Relaxed structures from a DFT study of the aqueous equilibrium [Si(OH)3(H2O)2]⁺ ⇌ [Si(OH)4] + H2O + H⁺

They can include metastable forms and fragments. Learned potentials proposed many of the starting structures.

A dissolved species (7 H, 5 O and 1 Si atoms, charge +1, singlet), relaxed in B3LYP-D4 in a continuum of water:
13
pbc="F F F"
Si -0.019 -0.028 0.088
O -1.58 0.331 -0.249
O 0.622 0.384 1.535
O -0.667 -1.594 0.923
O 0.887 -0.816 -1.025
O 0.661 1.588 -0.714
H -1.769 1.087 -0.823
H 1.269 1.104 1.568
H -0.06 -2.164 1.428
H -1.303 -2.165 0.456
H 0.856 -1.784 -1.05
H 0.306 2.458 -0.456
H 0.797 1.6 -1.68

A dissolved species (5 H, 4 O and 1 Si atoms, charge +1, singlet), relaxed in B3LYP-D4 in a continuum of water:
10
pbc="F F F"
Si -0.111 0.281 -0.333
O 1.253 0.862 -0.938
O -0.955 -0.301 -1.563
O -1.017 1.141 0.671
O 0.431 -1.05 0.692
H 1.937 1.28 -0.392
H -1.872 -0.603 -1.463
H -0.686 1.522 1.501
H -0.141 -1.471 1.368
H 1.161 -1.66 0.455

A dissolved species (7 H, 5 O and 1 Si atoms, charge +1, singlet), relaxed in B3LYP-D4 in a continuum of water:
13
pbc="F F F"
Si -0.063 -0.004 0.05
O 1.403 0.527 0.55
O -0.403 -1.604 0.093
O 0.459 -0.123 -1.797
O -1.193 1.063 -0.46
O -0.62 0.122 1.858
H 2.073 0.756 -0.111
H -0.457 -2.09 -0.743
H 0.409 0.682 -2.345
H 1.255 -0.616 -2.067
H -1.736 1.501 0.212
H -1.169 -0.591 2.234
H 0.042 0.377 2.528

A dissolved species (7 H, 5 O and 1 Si atoms, charge +1, singlet), relaxed in B3LYP-D4 in a continuum of water:
13
pbc="F F F"
Si -0.007 0.08 0.019
O -0.386 -0.517 -1.458
O 1.496 0.662 0.303
O -1.144 0.115 1.194
O 0.67 -1.6 0.67
O -0.652 1.757 -0.582
H -0.98 1.831 -1.498
H 1.679 1.578 0.046
H -1.073 -0.511 1.93
H -0.081 -1.406 -1.694
H 1.595 -1.836 0.472
H -1.254 2.261 -0.004
H 0.136 -2.413 0.601

A dissolved species with 12 outer waters (31 H, 17 O and 1 Si atoms, charge +1, singlet), relaxed in B3LYP-D4 in a continuum of water:
49
pbc="F F F"
Si -1.115 0.835 0.116
O -2.679 1.14 -0.36
O -0.522 1.442 1.529
O -1.704 -0.634 0.979
O -0.096 0.025 -0.905
O -0.586 2.442 -0.82
H -2.792 1.979 -0.831
H 0.322 1.956 1.522
H -1.027 -1.168 1.534
H -2.369 -1.296 0.553
H -0.048 -0.977 -0.886
H -0.209 3.256 -0.348
H -0.072 2.313 -1.658
O -0.034 -1.919 2.447
H 0.05 -1.239 3.156
H 0.846 -1.963 2.006
O 0.852 1.562 -2.95
H 0.441 1.535 -3.828
H 0.554 0.748 -2.484
O 3.589 1.43 -2.461
H 2.664 1.5 -2.79
H 4.02 0.792 -3.05
O 2.314 -2.053 0.986
H 3.118 -2.533 1.232
H 2.604 -1.177 0.632
O 2.577 0.462 -0.085
H 3.086 0.738 -0.885
H 1.662 0.34 -0.421
O -0.244 0.308 4.041
H -0.389 0.77 3.182
H 0.544 0.726 4.421
O 1.99 2.547 1.545
H 2.452 2.494 2.395
H 2.346 1.811 0.98
O 0.546 4.492 0.309
H -0.008 4.968 0.947
H 1.181 3.966 0.851
O -3.338 -2.312 -0.032
H -3.562 -1.91 -0.905
H -2.794 -3.111 -0.217
O -3.859 -0.681 -2.171
H -3.444 0.017 -1.619
H -3.274 -0.774 -2.939
O 0.383 -2.557 -0.962
H -0.28 -3.228 -0.688
H 1.09 -2.577 -0.281
O -1.586 -4.438 -0.315
H -1.721 -5.124 -0.989
H -1.481 -4.923 0.52

A dissolved species with 12 outer waters (31 H, 17 O and 1 Si atoms, charge +1, singlet), relaxed in B3LYP-D4 in a continuum of water:
49
pbc="F F F"
Si -0.344 -0.552 0.93
O -1.953 -0.166 1.012
O 0.651 -0.301 2.226
O -0.748 -2.195 1.712
O 0.242 -1.218 -0.464
O 0.047 1.099 0.18
H -2.298 0.353 0.238
H 1.152 0.546 2.289
H 0.019 -2.67 2.136
H -1.345 -2.857 1.222
H 0.135 -2.176 -0.668
H -0.15 1.919 0.716
H 0.926 1.221 -0.341
O -2.204 -3.819 0.325
H -2.327 -4.699 0.714
H -1.555 -3.938 -0.413
O 1.475 -2.855 3.008
H 1.564 -1.884 2.909
H 2.207 -3.231 2.494
O 1.026 1.899 -3.63
H 0.64 2.775 -3.793
H 1.533 1.696 -4.432
O 3.427 3.205 0.467
H 2.992 2.843 1.276
H 4.376 3.064 0.603
O -0.495 3.128 1.815
H -0.744 4.005 1.485
H -1.288 2.759 2.287
O -0.792 -0.066 -2.754
H -0.177 0.61 -3.115
H -0.34 -0.425 -1.954
O -0.234 -3.693 -1.518
H -0.469 -3.37 -2.429
H 0.441 -4.378 -1.634
O -2.571 1.784 2.9
H -2.421 1.467 3.804
H -2.422 0.998 2.323
O 1.937 2.134 2.549
H 1.104 2.651 2.445
H 2.232 2.285 3.461
O 2.195 1.385 -1.156
H 1.914 1.704 -2.041
H 2.706 2.106 -0.715
O -2.863 1.02 -1.257
H -2.159 0.711 -1.879
H -2.79 1.987 -1.257
O -0.987 -2.566 -3.871
H -0.903 -1.618 -3.6
H -0.363 -2.678 -4.604

A dissolved species with 12 outer waters (31 H, 17 O and 1 Si atoms, charge +1, singlet), relaxed in B3LYP-D4 in a continuum of water:
49
pbc="F F F"
Si 0.51 -0.412 -0.088
O -0.877 0.141 -0.803
O 0.774 -0.18 1.523
O -0.499 -1.935 0.433
O 1.536 -1.312 -1.017
O 1.498 1.085 -0.518
H -1.037 1.112 -0.889
H 1.51 0.419 1.822
H -0.007 -2.602 0.988
H -0.938 -2.456 -0.305
H 1.44 -2.3 -1.03
H 1.246 1.978 -0.08
H 1.624 1.283 -1.505
O 0.512 3.103 3.156
H -0.193 2.419 3.258
H 0.337 3.79 3.816
O 0.776 3.362 0.42
H -0.132 3.33 0.037
H 0.653 3.361 1.397
O -1.572 -1.114 -3.143
H -2.368 -0.765 -3.573
H -1.43 -0.565 -2.334
O -1.214 0.988 2.99
H -0.556 0.445 2.489
H -1.474 0.456 3.758
O 0.916 -3.815 1.704
H 0.45 -4.437 2.286
H 1.669 -3.492 2.225
O 2.64 1.47 2.544
H 3.061 1.068 3.319
H 2.004 2.13 2.908
O -1.447 -3.343 -1.605
H -2.274 -3.836 -1.496
H -1.622 -2.641 -2.281
O 1.265 -4.022 -1.133
H 1.226 -4.182 -0.169
H 0.325 -3.997 -1.406
O -3.151 2.184 1.449
H -2.504 1.696 2.014
H -3.852 1.544 1.257
O 1.802 1.6 -3.06
H 1.139 2.245 -3.351
H 1.536 0.739 -3.478
O 1.156 -0.935 -3.789
H 0.177 -0.992 -3.784
H 1.389 -1.157 -2.861
O -1.631 2.744 -0.71
H -2.28 2.596 0.03
H -2.113 3.202 -1.415
